Relaxed point defects in Zr2ON2 (C2/m)

Each is one defect in a periodic cell, named by the atoms that it adds and removes. Nearby atoms may have rearranged, and its site needn't be the most stable one. Unless it was free, the lattice is the bulk crystal's, which may come from another functional.

Sc in place of one Zr atom (N30O15ScZr29, atomic moments summing to 0.7 μB), loosely relaxed in r2SCAN:
75
Lattice="5.3525 1.648 8.1054 1.4865 6.5918 -8.0992 -6.839 8.2398 -0.0062" pbc="T T T"
O -5.353 14.823 -8.097
Zr -2.89 11.534 -7.036
Zr 0.804 8.276 -6.551
N -4.054 13.184 -5.789
N 0.363 6.603 -5.327
N 0.494 9.889 -5.322
O -2.009 8.259 -5
O -1.962 11.538 -5.012
Zr -4.273 11.565 -4.258
Sc 2.762 6.595 -4.16
Zr -1.088 9.894 -3.85
Zr -1.174 6.594 -3.83
Zr -1.052 13.177 -3.847
O 3.463 8.268 -3.057
O -3.399 9.896 -3.091
O -3.369 13.156 -3.068
N 0.944 6.59 -2.921
N 0.981 3.299 -2.794
N 0.99 9.892 -2.797
N -1.308 4.935 -2.313
N -1.304 8.248 -2.315
N -1.286 11.526 -2.326
N -1.292 14.831 -2.319
Zr 0.729 4.959 -1.61
Zr 0.731 8.234 -1.617
Zr -6.112 9.896 -1.563
Zr 0.716 11.532 -1.555
Zr 4.381 8.24 -1.053
Zr -2.471 9.882 -1.062
Zr -2.452 13.178 -1.069
Zr -2.474 6.592 -1.045
N 2.407 4.947 -0.3
N -4.431 6.591 -0.276
N 2.405 8.229 -0.297
N -4.43 9.886 -0.28
N 2.417 11.531 -0.28
O -0.011 3.295 -0.018
O -0.001 6.585 -0.035
O 0.001 9.877 -0.007
O -0.007 13.168 -0.01
N -2.415 4.94 0.284
N 4.427 6.588 0.3
N -2.424 8.239 0.289
N 4.426 9.877 0.306
N -2.416 11.535 0.276
Zr 2.462 3.296 1.062
Zr 2.46 6.587 1.058
Zr -4.388 8.24 1.097
Zr 2.455 9.882 1.057
Zr -0.706 4.949 1.541
Zr -0.708 8.247 1.535
Zr 6.149 6.582 1.563
Zr -0.724 11.545 1.557
N 1.303 1.651 2.318
N 1.302 4.935 2.312
N 1.299 8.241 2.318
N 1.288 11.55 2.319
N -0.979 6.588 2.768
N -0.981 9.887 2.775
N -0.996 13.194 2.782
O 3.405 3.29 3.091
O 3.353 6.58 3.106
O -3.409 8.238 3.094
Zr 1.082 3.277 3.842
Zr 1.068 6.586 3.837
Zr 1.065 9.902 3.841
Zr 4.264 4.937 4.26
Zr -2.539 9.887 4.259
O 1.964 4.936 5.007
O 1.942 8.24 5.019
N -0.495 6.592 5.318
N -0.497 9.891 5.32
N 4.065 3.298 5.788
Zr -0.762 8.243 6.548
Zr 2.895 4.939 7.044

Sc in place of one Zr atom (N30O15ScZr29, charge +1), loosely relaxed in r2SCAN:
75
Lattice="5.3525 1.648 8.1054 1.4865 6.5918 -8.0992 -6.839 8.2398 -0.0062" pbc="T T T"
Zr -2.768 11.407 -6.96
Zr 0.799 8.259 -6.569
N -3.954 13.196 -6.44
N 0.647 6.589 -5.316
N 0.484 9.909 -5.341
O -1.919 8.181 -5.007
O -1.972 11.495 -4.992
Zr 2.635 6.727 -4.219
Zr -4.252 11.414 -4.182
Zr -0.939 6.582 -3.905
Zr -1.094 13.186 -3.863
Zr -1.04 9.857 -3.844
O -3.448 13.177 -3.407
O 3.417 8.29 -3.056
O -3.43 9.825 -3.094
N 1.021 3.269 -2.751
N 1.066 6.61 -2.772
N 0.977 9.917 -2.791
N -1.229 4.973 -2.366
N -1.242 8.206 -2.36
N -1.368 11.521 -2.336
N -1.311 14.814 -2.311
Zr 0.784 4.943 -1.562
Zr 0.784 8.258 -1.563
Zr -6.143 9.865 -1.52
Zr 0.655 11.54 -1.532
Zr -2.264 6.606 -1.109
Zr -2.502 9.868 -1.065
Zr 4.436 8.265 -1.009
Zr -2.349 13.154 -0.976
N 2.468 4.957 -0.284
N -4.438 9.895 -0.293
N 2.38 11.535 -0.298
N 2.428 8.216 -0.232
O -0.069 6.581 -0.074
O 6.591 8.318 -0.112
O -0.244 13.107 -0.092
O 0.048 3.322 0.029
O 0.041 9.858 0.028
N -2.412 4.972 0.208
N -4.92 6.596 0.239
N -2.386 8.197 0.215
N 4.444 6.596 0.314
N 4.405 9.953 0.298
N -2.412 11.469 0.311
Zr 2.456 3.29 1.05
Zr 2.508 6.58 1.111
Zr 2.449 9.871 1.072
Sc -4.227 8.374 1.158
Zr -0.696 4.945 1.523
Zr 6.102 6.595 1.535
Zr -0.712 8.24 1.529
Zr -0.725 11.524 1.585
N 1.314 1.746 2.35
N 1.294 4.988 2.334
N 1.312 11.468 2.331
N 1.298 8.2 2.393
N -1.03 6.585 2.756
N -0.987 9.856 2.787
N -0.871 13.205 2.809
O 3.468 3.336 3.076
O 3.517 6.616 3.059
O -3.459 8.278 3.153
Zr 1.063 3.355 3.836
Zr 1.011 6.601 3.888
Zr 1.047 9.823 3.876
Zr 4.342 4.957 4.255
Zr -2.549 9.913 4.255
O 1.967 4.991 4.997
O 1.797 8.219 5.243
N -0.554 6.583 5.327
N -0.535 9.889 5.328
N 4.035 3.333 5.77
Zr -0.806 8.242 6.558
Zr 2.849 4.949 6.987

Sc in place of one Zr atom (N30O15ScZr29, charge +3), loosely relaxed in r2SCAN:
75
Lattice="5.3525 1.648 8.1054 1.4865 6.5918 -8.0992 -6.839 8.2398 -0.0062" pbc="T T T"
Zr -2.93 11.543 -7.124
Zr 0.768 8.209 -6.547
N -4.027 13.178 -5.782
N 0.478 9.925 -5.399
N 0.516 6.571 -5.329
O -1.878 8.221 -4.978
O -1.972 11.547 -4.994
Zr -4.27 11.511 -4.271
Zr 2.52 6.643 -4.208
Zr -1.095 9.928 -3.953
Zr -1.018 6.58 -3.856
Zr -1.287 13.268 -3.857
O -3.325 9.894 -3.126
O -3.421 13.218 -3.065
O 3.183 8.313 -2.941
N 0.89 9.964 -2.87
N 1.044 3.272 -2.752
N 0.94 6.594 -2.789
N -1.279 4.909 -2.295
N -1.35 11.599 -2.294
N -1.279 14.905 -2.287
N -1.309 8.254 -2.156
Zr 0.722 11.615 -1.686
Zr 0.776 4.95 -1.564
Zr 0.788 8.297 -1.64
Zr -6.038 9.861 -1.522
Zr -2.305 10.025 -1.175
Zr -2.296 6.508 -1.075
Zr 4.305 8.249 -1.116
Zr -2.486 13.239 -1.031
N -4.291 6.664 -0.337
N 2.356 11.481 -0.333
N 2.406 4.969 -0.205
N 2.314 8.254 -0.172
N -4.211 9.804 -0.234
O -0.124 6.54 -0.095
O -0.211 9.869 -0.112
O 0.093 3.331 0.045
O 0.171 13.282 -0.041
O -6.66 8.272 0.065
N 4.451 9.864 0.249
N -2.436 4.834 0.273
N 4.447 6.65 0.291
N -2.363 11.625 0.29
Zr 2.548 3.263 1.077
Zr 2.525 6.602 1.145
Zr -4.55 8.221 1.137
Zr 2.557 9.922 1.094
N -2.465 7.481 1.254
Sc -0.36 8.318 1.323
Zr -0.646 4.865 1.385
Zr 6.154 6.559 1.554
Zr -0.684 11.472 1.559
N -1.833 6.866 2.146
N 1.269 1.694 2.338
N 1.341 11.497 2.308
N 1.209 5.096 2.42
N 1.334 8.176 2.44
N -0.972 9.811 2.715
N -0.93 13.145 2.781
O 3.39 3.32 3.104
O 3.489 6.562 3.138
O -3.642 8.391 3.283
Zr 1.006 3.349 3.809
Zr 1.088 9.863 3.85
Zr 1.32 6.601 3.993
Zr -2.475 9.917 4.213
Zr 4.384 4.906 4.282
N -0.598 6.641 5.007
O 1.946 4.91 5.068
O 2.061 8.245 5.065
N -0.435 9.907 5.316
N 4.125 3.269 5.787
Zr -0.727 8.238 6.481
Zr 2.873 4.902 7.01

Sc in place of one Zr atom (N30O15ScZr29, charge +2, atomic moments summing to 0.7 μB), loosely relaxed in r2SCAN:
75
Lattice="5.3525 1.648 8.1054 1.4865 6.5918 -8.0992 -6.839 8.2398 -0.0062" pbc="T T T"
Zr -2.927 11.549 -7.124
Zr 0.789 8.236 -6.558
N -4.025 13.192 -5.795
N 0.476 9.936 -5.388
N 0.514 6.595 -5.328
O -1.898 8.225 -4.973
O -2.001 11.538 -4.986
Zr -4.267 11.524 -4.271
Zr 2.524 6.65 -4.218
Zr -1.101 9.921 -3.943
Zr -1.253 13.267 -3.896
Zr -1.025 6.586 -3.833
O -3.336 9.897 -3.122
O -3.412 13.216 -3.085
O 3.182 8.309 -2.939
N 0.893 9.952 -2.861
N 1.04 3.271 -2.75
N 0.943 6.583 -2.788
N -1.285 4.913 -2.293
N -1.349 11.594 -2.304
N -1.294 14.896 -2.299
N -1.306 8.247 -2.165
Zr 0.714 11.606 -1.677
Zr 0.789 8.284 -1.628
Zr 0.762 4.941 -1.547
Zr -6.037 9.854 -1.515
Zr -2.304 10.023 -1.164
Zr 4.32 8.245 -1.111
Zr -2.322 6.515 -1.025
Zr -2.476 13.241 -1.048
N -4.351 6.636 -0.369
N 2.355 11.48 -0.333
N 2.415 4.965 -0.218
N 2.328 8.257 -0.179
N -4.213 9.789 -0.239
O -0.094 6.534 -0.089
O -0.226 9.871 -0.116
O 0.099 3.32 0.047
O -6.706 8.28 0.047
O 0.126 13.257 -0.049
N -2.439 4.824 0.261
N 4.44 6.645 0.293
N 4.448 9.87 0.256
N -2.372 11.619 0.284
Zr 2.533 3.257 1.067
Zr 2.51 6.601 1.134
Zr -4.449 8.178 1.141
Zr 2.552 9.92 1.094
N -2.436 7.382 1.24
Zr -0.681 4.936 1.442
Sc -0.423 8.34 1.372
Zr 6.154 6.597 1.545
Zr -0.689 11.511 1.554
N -1.708 6.83 2.195
N 1.282 1.694 2.344
N 1.335 11.511 2.298
N 1.223 5.079 2.407
N 1.326 8.179 2.438
N -0.956 9.865 2.739
N -0.931 13.176 2.778
O 3.401 3.322 3.096
O 3.485 6.571 3.138
O -3.621 8.386 3.26
Zr 1.01 3.349 3.81
Zr 1.082 9.875 3.842
Zr 1.319 6.62 3.98
Zr -2.47 9.921 4.214
Zr 4.382 4.91 4.281
N -0.584 6.621 5.021
O 1.956 4.911 5.054
O 2.048 8.248 5.068
N -0.44 9.905 5.319
N 4.122 3.266 5.783
Zr -0.729 8.225 6.465
Zr 2.869 4.897 7.004

Sc in place of one Zr atom (N60O30ScZr59, charge -1), loosely relaxed in r2SCAN:
150
Lattice="-5.3525 8.2398 -8.1054 -5.3525 -8.2398 -8.1054 -13.678 0 -0.0124" pbc="T T T"
O -10.705 0 -16.208
N -19.959 0 -15.937
Zr -21.925 0.001 -15.11
Zr -18.272 0.001 -14.648
N -9.39 -1.671 -13.907
N -16.251 0 -13.887
N -9.391 1.67 -13.907
N -11.758 0.002 -13.455
N -18.528 -1.654 -13.432
N -18.528 1.657 -13.432
O -20.932 0.001 -13.151
O -14.166 -1.658 -13.119
O -14.165 1.659 -13.12
Zr -9.628 -3.266 -12.369
Zr -16.473 -1.649 -12.37
Zr -16.473 1.651 -12.37
Zr -9.627 3.269 -12.369
Sc -9.605 0.001 -12.311
Zr -13.261 -3.296 -11.958
Zr -20.104 -1.645 -11.968
Zr -13.26 0 -11.966
Zr -20.105 1.646 -11.968
Zr -13.26 3.297 -11.958
O -8.743 -4.941 -11.196
O -15.594 -3.301 -11.198
O -8.735 -1.671 -11.186
O -15.595 0.001 -11.197
O -8.733 1.672 -11.187
O -15.594 3.302 -11.199
O -8.743 4.942 -11.197
N -18.034 -4.949 -10.898
N -11.198 -3.3 -10.896
N -18.038 -1.649 -10.897
N -11.225 0 -10.901
N -18.038 1.646 -10.897
N -11.197 3.297 -10.897
N -18.033 4.947 -10.9
N -13.488 -4.945 -10.44
N -20.317 -3.3 -10.444
N -13.491 -1.654 -10.439
N -20.325 0.001 -10.446
N -13.491 1.655 -10.439
N -20.317 3.301 -10.444
N -13.487 4.946 -10.44
Zr -18.31 -6.594 -9.671
Zr -11.476 -4.94 -9.67
Zr -18.308 -3.299 -9.675
Zr -11.472 -1.637 -9.689
Zr -18.314 0 -9.675
Zr -11.474 1.637 -9.688
Zr -18.307 3.299 -9.676
Zr -11.475 4.938 -9.671
Zr -18.309 6.592 -9.671
Zr -14.665 -6.597 -9.171
Zr -7.816 -4.943 -9.171
Zr -14.657 -3.295 -9.179
Zr -7.826 -1.648 -9.183
Zr -14.661 0 -9.181
Zr -7.825 1.649 -9.181
Zr -14.657 3.295 -9.179
Zr -7.815 4.942 -9.172
Zr -14.665 6.596 -9.171
N -16.62 -6.598 -8.391
N -9.78 -4.944 -8.385
N -16.615 -3.294 -8.389
N -9.786 -1.646 -8.386
N -16.619 0.002 -8.39
N -9.786 1.649 -8.387
N -16.615 3.296 -8.39
N -9.78 4.946 -8.385
N -16.62 6.599 -8.391
O -12.193 -6.594 -8.106
O -19.029 -4.933 -8.127
O -12.191 -3.3 -8.109
O -19.024 -1.646 -8.116
O -12.192 0.001 -8.116
O -19.025 1.648 -8.117
O -12.191 3.301 -8.109
O -19.028 4.934 -8.127
O -12.192 6.594 -8.107
N -7.755 -6.587 -7.832
N -14.601 -4.946 -7.839
N -7.76 -3.292 -7.833
N -14.599 -1.646 -7.838
N -7.76 0 -7.836
N -14.599 1.648 -7.838
N -7.76 3.293 -7.833
N -14.601 4.946 -7.839
N -7.755 6.587 -7.831
Zr -16.562 -1.646 -7.051
Zr -16.561 1.65 -7.05
Zr -9.716 -6.591 -7.043
Zr -16.568 -4.951 -7.048
Zr -9.72 -3.294 -7.048
Zr -9.717 0.002 -7.048
Zr -9.72 3.297 -7.048
Zr -16.566 4.952 -7.048
Zr -9.715 6.593 -7.043
Zr -12.908 -4.939 -6.554
Zr -12.901 -1.644 -6.561
Zr -12.902 1.648 -6.56
Zr -12.907 4.941 -6.554
Zr -6.049 -6.604 -6.533
Zr -6.063 -3.301 -6.545
Zr -6.067 0.002 -6.546
Zr -6.063 3.306 -6.545
Zr -6.049 6.608 -6.533
N -10.895 -4.938 -5.786
N -4.052 -3.297 -5.779
N -10.891 -1.645 -5.785
N -4.057 0.001 -5.774
N -10.892 1.647 -5.785
N -4.052 3.298 -5.779
N -10.895 4.939 -5.785
N -6.348 -4.948 -5.325
N -13.18 -3.287 -5.333
N -6.343 -1.648 -5.325
N -13.182 0.002 -5.334
N -6.343 1.653 -5.325
N -13.181 3.292 -5.332
N -6.349 4.953 -5.325
O -15.618 -4.938 -5.03
O -8.792 -3.293 -5.022
O -15.631 -1.646 -5.028
O -8.789 0.001 -5.023
O -15.631 1.648 -5.028
O -8.793 3.295 -5.022
O -15.619 4.94 -5.028
Zr -11.12 -3.293 -4.267
Zr -4.28 -1.655 -4.257
Zr -11.12 0.001 -4.266
Zr -4.281 1.657 -4.256
Zr -11.121 3.295 -4.266
Zr -14.744 -3.295 -3.859
Zr -7.905 -1.648 -3.851
Zr -14.745 0.001 -3.858
Zr -7.905 1.648 -3.851
Zr -14.745 3.295 -3.858
O -10.233 -1.645 -3.098
O -3.395 0.001 -3.09
O -10.234 1.646 -3.098
N -5.844 -1.648 -2.783
N -12.682 -0.001 -2.792
N -5.844 1.646 -2.782
N -14.97 -1.646 -2.341
N -8.135 0.001 -2.334
N -14.971 1.647 -2.34
Zr -6.126 -0.001 -1.558
Zr -2.464 -0.001 -1.061
N -4.426 0 -0.277

Bi in place of one Zr atom (BiN30O15Zr29, charge +1), loosely relaxed in r2SCAN:
75
Lattice="5.3525 1.648 8.1054 1.4865 6.5918 -8.0992 -6.839 8.2398 -0.0062" pbc="T T T"
Zr -2.882 11.545 -7.046
Zr 0.777 8.22 -6.565
N -4.051 13.199 -5.779
N 0.484 6.589 -5.329
N 0.486 9.871 -5.341
O -1.994 8.219 -5.01
O -1.969 11.534 -5.01
Zr -4.285 11.549 -4.269
Zr 2.547 6.594 -4.242
Zr -1.072 6.589 -3.864
Zr -1.072 9.888 -3.872
Zr -1.091 13.181 -3.832
O 3.434 8.236 -3.083
O -3.399 9.898 -3.084
O -3.403 13.191 -3.09
N 0.985 3.292 -2.795
N 0.98 6.598 -2.796
N 0.982 9.891 -2.806
N -1.304 4.936 -2.337
N -1.307 8.244 -2.323
N -1.304 11.534 -2.328
N -1.301 14.834 -2.314
Zr 0.722 4.954 -1.568
Zr 0.717 8.246 -1.577
Zr -6.115 9.9 -1.56
Zr 0.722 11.524 -1.562
Zr -2.437 6.566 -1.083
Zr 4.353 8.237 -1.064
Zr -2.448 9.915 -1.089
Zr -2.472 13.186 -1.069
N 2.412 4.934 -0.278
N -4.396 6.62 -0.286
N 2.392 8.235 -0.269
N -4.401 9.867 -0.284
N 2.417 11.545 -0.279
O -0.02 6.521 -0.075
O 0.01 9.962 -0.063
O 0.007 3.272 -0.005
O -6.824 8.24 0.012
O 0.025 13.207 0.012
N -2.409 4.943 0.273
N 4.421 6.591 0.281
N -2.386 8.245 0.312
N 4.418 9.881 0.28
N -2.406 11.536 0.279
Zr 2.477 3.286 1.067
Zr 2.478 6.574 1.064
Zr -4.397 8.241 1.095
Zr 2.469 9.903 1.055
Zr -0.702 4.906 1.534
Zr 6.129 6.601 1.549
Zr -0.701 11.568 1.543
Bi -0.722 8.235 1.569
N 1.299 1.635 2.325
N 1.299 4.929 2.328
N 1.287 8.24 2.307
N 1.299 11.548 2.333
N -0.995 6.534 2.81
N -0.988 9.932 2.821
N -0.994 13.194 2.767
O 3.38 3.295 3.1
O 3.364 6.607 3.089
O -3.428 8.242 3.085
Zr 1.068 3.286 3.831
Zr 1.08 6.556 3.895
Zr 1.085 9.923 3.897
Zr 4.283 4.935 4.253
Zr -2.577 9.891 4.275
O 1.941 4.938 5.023
O 1.965 8.231 4.989
N -0.498 6.605 5.322
N -0.49 9.891 5.332
N 4.054 3.298 5.783
Zr -0.768 8.242 6.556
Zr 2.889 4.936 7.037

Bi in place of one Zr atom (BiN30O15Zr29, atomic moments summing to 0.8 μB), relaxed in r2SCAN:
75
Lattice="5.3525 1.648 8.1054 1.4865 6.5918 -8.0992 -6.839 8.2398 -0.0062" pbc="T T T"
Zr -2.86 11.534 -7.024
Zr 0.741 8.232 -6.555
N -4.034 13.141 -5.846
N 0.346 6.591 -5.379
N 0.501 9.865 -5.309
O -2.015 8.257 -5.01
O -1.915 11.516 -5.033
Zr -4.292 11.518 -4.263
Bi 2.561 6.594 -4.177
Zr -1.136 6.592 -3.864
Zr -1.067 9.877 -3.849
Zr -1.046 13.168 -3.835
O 3.558 8.359 -3.058
O -3.425 9.894 -3.096
O -3.286 13.055 -3.065
N 0.995 3.328 -2.774
N 1 9.86 -2.768
N 0.87 6.599 -2.739
N -1.335 4.944 -2.33
N -1.335 8.246 -2.325
N -1.269 11.49 -2.326
N -1.308 14.828 -2.342
Zr -6.121 9.902 -1.569
Zr 0.731 11.538 -1.563
Zr 0.66 4.922 -1.506
Zr 0.659 8.27 -1.496
Zr -2.503 6.592 -1.085
Zr -2.498 9.881 -1.098
Zr -2.437 13.163 -1.054
Zr 4.406 8.249 -1.039
N 2.413 4.93 -0.297
N -4.444 6.599 -0.283
N 2.419 8.235 -0.296
N -4.438 9.879 -0.282
N 2.407 11.548 -0.272
O -0.043 3.305 -0.025
O 0.016 6.587 0.044
O 6.753 8.24 -0.029
O 0.035 9.876 0.028
O -0.067 13.17 -0.042
N -2.412 4.957 0.265
N 4.41 6.574 0.285
N -2.408 8.237 0.253
N 4.409 9.908 0.282
N -2.409 11.506 0.268
Zr 2.437 6.587 1.043
Zr 2.484 3.297 1.071
Zr -4.341 8.242 1.086
Zr 2.437 9.885 1.053
Zr -0.719 11.544 1.548
Zr -0.737 4.934 1.569
Zr 6.086 6.601 1.555
Zr -0.772 8.236 1.599
N 1.319 1.692 2.258
N 1.284 4.926 2.317
N 1.267 8.241 2.317
N 1.29 11.557 2.32
N -0.966 6.562 2.8
N -0.966 9.917 2.79
N -0.991 13.193 2.783
O -3.268 8.24 3.007
O 3.42 3.317 3.077
O 3.335 6.575 3.094
Zr 1.069 3.318 3.843
Zr 1.065 6.595 3.832
Zr 1.058 9.891 3.832
Zr 4.275 4.95 4.251
Zr -2.534 9.9 4.259
O 1.93 4.943 5.015
O 1.933 8.244 5.005
N -0.501 6.598 5.323
N -0.507 9.892 5.323
N 4.074 3.333 5.779
Zr -0.786 8.244 6.549
Zr 2.878 4.949 7.025

Bi in place of one Zr atom (BiN60O30Zr59, charge -1), relaxed in r2SCAN:
150
Lattice="-5.3525 8.2398 -8.1054 -5.3525 -8.2398 -8.1054 -13.678 0 -0.0124" pbc="T T T"
O -10.697 0.002 -16.193
N -19.942 0.001 -15.972
Zr -21.895 0.003 -15.137
Zr -18.353 0.003 -14.582
N -9.375 -1.766 -13.959
N -9.372 1.768 -13.961
N -16.291 0.002 -13.887
N -11.813 0.004 -13.467
N -18.499 -1.692 -13.408
N -18.5 1.699 -13.41
O -20.727 0.002 -13.26
O -14.197 -1.657 -13.11
O -14.197 1.661 -13.11
Zr -9.632 -3.32 -12.366
Zr -16.481 -1.652 -12.371
Zr -16.482 1.656 -12.371
Zr -9.629 3.325 -12.365
Bi -9.633 0.002 -12.249
Zr -13.273 -3.297 -11.956
Zr -20.075 -1.668 -11.953
Zr -20.075 1.672 -11.953
Zr -13.272 3.299 -11.956
Zr -13.313 0.001 -11.947
O -8.745 -4.964 -11.19
O -15.618 -3.31 -11.19
O -15.608 0.002 -11.194
O -15.619 3.314 -11.19
O -8.745 4.968 -11.189
O -8.656 -1.853 -11.125
O -8.657 1.856 -11.123
N -18.02 -4.966 -10.892
N -11.213 -3.284 -10.884
N -18.048 -1.641 -10.883
N -18.049 1.641 -10.883
N -11.211 3.284 -10.883
N -18.02 4.967 -10.892
N -11.356 -0.001 -10.805
N -20.357 0.002 -10.472
N -13.489 -4.941 -10.444
N -20.284 -3.34 -10.429
N -13.54 -1.669 -10.422
N -13.54 1.674 -10.425
N -20.283 3.344 -10.428
N -13.488 4.944 -10.443
Zr -18.307 -6.598 -9.658
Zr -11.475 -4.945 -9.674
Zr -18.293 -3.314 -9.677
Zr -18.343 0 -9.659
Zr -18.292 3.316 -9.678
Zr -11.475 4.945 -9.674
Zr -18.307 6.598 -9.658
Zr -11.541 -1.667 -9.62
Zr -11.541 1.668 -9.619
Zr -14.655 -6.586 -9.181
Zr -7.815 -4.948 -9.169
Zr -14.671 -3.291 -9.175
Zr -7.806 -1.668 -9.155
Zr -14.689 0.001 -9.167
Zr -7.807 1.669 -9.156
Zr -14.67 3.293 -9.174
Zr -7.813 4.949 -9.168
Zr -14.656 6.588 -9.182
N -16.604 -6.595 -8.4
N -9.786 -4.94 -8.387
N -16.62 -3.282 -8.375
N -9.787 -1.645 -8.391
N -16.641 0.002 -8.383
N -9.787 1.648 -8.391
N -16.62 3.287 -8.375
N -9.785 4.944 -8.386
N -16.605 6.598 -8.398
O -12.198 -6.587 -8.102
O -5.358 -4.93 -8.115
O -12.205 -3.29 -8.103
O -5.379 -1.643 -8.106
O -12.216 0.003 -8.068
O -5.377 1.647 -8.104
O -12.202 3.292 -8.103
O -5.363 4.932 -8.118
O -12.195 6.59 -8.101
N -7.765 -6.584 -7.821
N -14.591 -4.94 -7.841
N -7.765 -3.304 -7.82
N -14.607 -1.64 -7.823
N -7.763 0.001 -7.83
N -14.607 1.645 -7.823
N -7.766 3.306 -7.819
N -14.589 4.945 -7.842
N -7.765 6.588 -7.821
Zr -9.724 0.003 -7.051
Zr -9.738 -6.585 -7.043
Zr -16.554 -4.939 -7.04
Zr -9.726 -3.292 -7.045
Zr -16.563 -1.643 -7.034
Zr -16.564 1.648 -7.035
Zr -9.727 3.296 -7.046
Zr -16.55 4.944 -7.038
Zr -9.739 6.591 -7.044
Zr -12.901 -4.926 -6.555
Zr -12.901 4.932 -6.554
Zr -6.06 -6.587 -6.542
Zr -6.066 -3.294 -6.545
Zr -12.921 -1.633 -6.529
Zr -6.084 0.004 -6.535
Zr -12.921 1.639 -6.528
Zr -6.066 3.301 -6.547
Zr -6.061 6.594 -6.542
N -10.889 -4.924 -5.793
N -4.055 -3.274 -5.771
N -10.898 -1.639 -5.787
N -4.063 0.002 -5.768
N -10.898 1.641 -5.786
N -4.055 3.278 -5.771
N -10.888 4.928 -5.793
N -6.357 -4.937 -5.322
N -13.171 -3.284 -5.319
N -6.347 -1.647 -5.319
N -13.184 0.003 -5.301
N -6.347 1.655 -5.319
N -13.17 3.291 -5.319
N -6.36 4.943 -5.323
O -15.592 -4.907 -5.028
O -8.798 -3.289 -5.019
O -15.625 -1.636 -5.022
O -8.787 0.002 -5.029
O -15.624 1.641 -5.022
O -8.8 3.292 -5.019
O -15.585 4.911 -5.032
Zr -11.117 -3.285 -4.266
Zr -11.113 0.002 -4.258
Zr -11.117 3.289 -4.266
Zr -4.285 -1.638 -4.245
Zr -4.285 1.643 -4.245
Zr -7.908 -1.645 -3.851
Zr -7.909 1.648 -3.852
Zr -14.734 -3.284 -3.848
Zr -14.75 0.002 -3.836
Zr -14.733 3.287 -3.848
O -10.223 -1.642 -3.106
O -3.392 0.002 -3.082
O -10.223 1.644 -3.105
N -5.848 -1.639 -2.774
N -12.673 0 -2.777
N -5.848 1.639 -2.774
N -14.971 -1.635 -2.325
N -8.136 0.002 -2.345
N -14.971 1.639 -2.325
Zr -6.149 0 -1.528
Zr -2.47 0.001 -1.048
N -4.431 0.003 -0.271

C in place of one N atom (CN29O15Zr30, charge +1), loosely relaxed in r2SCAN:
75
Lattice="5.3525 1.648 8.1054 1.4865 6.5918 -8.0992 -6.839 8.2398 -0.0062" pbc="T T T"
O -5.347 14.767 -8.026
Zr -2.85 11.532 -7.03
Zr 0.692 8.288 -6.426
N -3.989 13.157 -5.809
N 0.508 9.964 -5.321
O -1.785 8.271 -5.112
O -1.975 11.571 -4.963
N 0.656 6.376 -4.823
Zr 2.863 6.609 -4.273
Zr -4.291 11.505 -4.269
Zr -1.389 6.608 -3.879
Zr -1.079 9.912 -3.862
Zr -0.913 13.17 -3.872
C 0.787 6.958 -3.535
O 3.533 8.278 -3.093
O -3.407 9.871 -3.123
O -3.814 13.225 -2.917
N 0.958 3.229 -2.78
N 0.954 9.973 -2.795
N -1.188 4.968 -2.337
N -1.382 8.288 -2.273
N -1.341 11.595 -2.33
N -1.341 14.766 -2.341
Zr 0.95 5.03 -1.837
Zr 0.684 8.196 -1.779
Zr -6.182 9.899 -1.482
Zr 0.685 11.535 -1.505
Zr -2.497 9.882 -1.085
Zr -2.398 6.595 -1.023
Zr 4.362 8.222 -1.043
Zr -2.465 13.179 -1.032
N 2.372 8.202 -0.375
N 2.338 4.925 -0.278
N -4.394 6.567 -0.315
N -4.43 9.879 -0.291
N 2.428 11.538 -0.29
O 0.004 6.607 -0.116
O 0.046 9.923 0.015
O -0.03 13.197 0.03
O -0.068 3.115 0.119
N -2.385 4.924 0.29
N 4.43 6.585 0.346
N -2.408 8.248 0.309
N 4.415 9.833 0.317
N -2.425 11.537 0.283
Zr 2.451 6.591 1.039
Zr -4.381 8.214 1.002
Zr 2.41 9.87 1.009
Zr 2.465 3.274 1.095
Zr -0.608 4.93 1.448
Zr -0.653 8.258 1.484
Zr -0.731 11.546 1.558
Zr 6.145 6.627 1.686
N 1.272 1.638 2.321
N 1.335 4.911 2.332
N 1.352 8.263 2.334
N 1.297 11.511 2.327
N -0.911 6.578 2.718
N -0.974 9.86 2.775
N -0.954 13.169 2.807
O 3.435 3.272 3.089
O 3.353 6.551 3.078
O -3.399 8.215 3.101
Zr 1.053 6.558 3.837
Zr 1.063 3.283 3.867
Zr 0.973 9.897 3.862
Zr 4.277 4.952 4.284
Zr -2.518 9.904 4.278
O 1.994 4.952 5.017
O 1.941 8.243 5.013
N -0.486 6.599 5.334
N -0.544 9.88 5.367
N 4.036 3.297 5.813
Zr -0.81 8.224 6.615
Zr 2.914 4.918 7.061
